Relaxed structures: Al0.75Ga0.25As0.9375P0.0625/In0.125Al0.875As on GaAs(001)

Each layer is strained to the substrate's lattice, and an alloy is one quasirandom cell.

A superlattice of the two layers (Al39As47Ga5In4P), relaxed in r2SCAN:
96
Lattice="7.9917 0 0 0 7.9917 0 0 0 34.2751" pbc="T T T"
Al 0.017 4.015 0.701
Al 0.018 7.969 0.696
Al 3.98 7.97 0.714
Ga 3.978 4.016 0.751
As 6.009 3.997 2.118
As 1.993 7.971 2.142
As 6 7.989 2.103
As 1.981 4.015 2.159
Al 1.991 1.996 3.54
Al 6.001 1.996 3.53
Al 5.997 5.994 3.53
Al 1.995 5.995 3.573
As 3.999 1.993 4.937
As 7.989 1.993 4.964
As 4.007 5.998 4.952
As 7.98 5.998 4.961
Al 3.999 0.004 6.363
Ga 3.999 3.991 6.357
Ga 7.988 4.002 6.377
Al 7.989 7.985 6.381
As 2.006 4.006 7.783
As 5.985 4.007 7.787
As 2.005 7.982 7.778
As 5.986 7.981 7.781
Al 1.995 1.996 9.17
Ga 5.993 1.997 9.173
Al 2.038 5.998 9.212
Al 5.952 5.999 9.217
As 0 1.997 10.589
As 3.994 1.989 10.572
P 3.995 6.005 10.575
As 7.99 5.997 10.589
Ga 3.999 4.037 11.921
Al 7.985 0.001 12.005
Al 7.985 3.997 11.993
Al 4 7.951 11.96
As 2.011 0.005 13.391
As 2.025 3.995 13.357
As 5.963 4.003 13.376
As 5.978 7.987 13.41
Al 2.032 2.015 14.795
Al 5.957 2.014 14.805
Al 2.019 5.98 14.771
Al 5.966 5.98 14.813
As 0.018 5.894 16.138
As 0.003 2.101 16.154
As 3.969 5.994 16.241
As 3.99 1.999 16.276
Al 0.023 4.009 17.666
Al 3.974 4.013 17.682
In 0.026 7.983 17.662
Al 3.97 7.976 17.68
As 6 4.098 19.042
As 1.994 3.996 19.142
As 5.901 7.892 19.129
As 2.092 0.003 19.229
Al 2.01 2.016 20.605
In 5.983 2.02 20.594
Al 2.008 5.977 20.603
Al 5.984 5.975 20.597
As 3.998 5.98 22.034
As 7.99 5.992 22.019
As 0.094 1.999 22.105
As 3.901 2.005 22.123
Al 0.014 4.012 23.478
Al 3.986 4.011 23.477
Al 0.012 7.974 23.478
Al 3.984 7.971 23.479
As 2.011 4.007 24.893
As 5.984 3.996 24.874
As 1.999 7.98 24.912
As 5.993 7.99 24.893
Al 2.015 2.01 26.309
Al 5.977 2.009 26.309
Al 2.013 5.982 26.309
Al 5.976 5.981 26.307
As 0.002 2.09 27.684
As 0.008 5.899 27.664
As 3.984 5.996 27.748
As 3.995 1.995 27.768
Al 0.019 4.008 29.182
Al 3.981 4.008 29.181
In 0.024 7.98 29.198
Al 3.979 7.979 29.188
As 2.001 3.995 30.643
As 5.996 4.092 30.556
As 2.106 0.004 30.746
As 5.893 7.894 30.658
Al 2.018 2.023 32.115
In 5.978 2.024 32.119
Al 2.016 5.971 32.11
Al 5.978 5.965 32.112
As 0.002 5.988 33.514
As 0.103 2 33.609
As 3.898 2.014 33.649
As 3.995 5.973 33.555
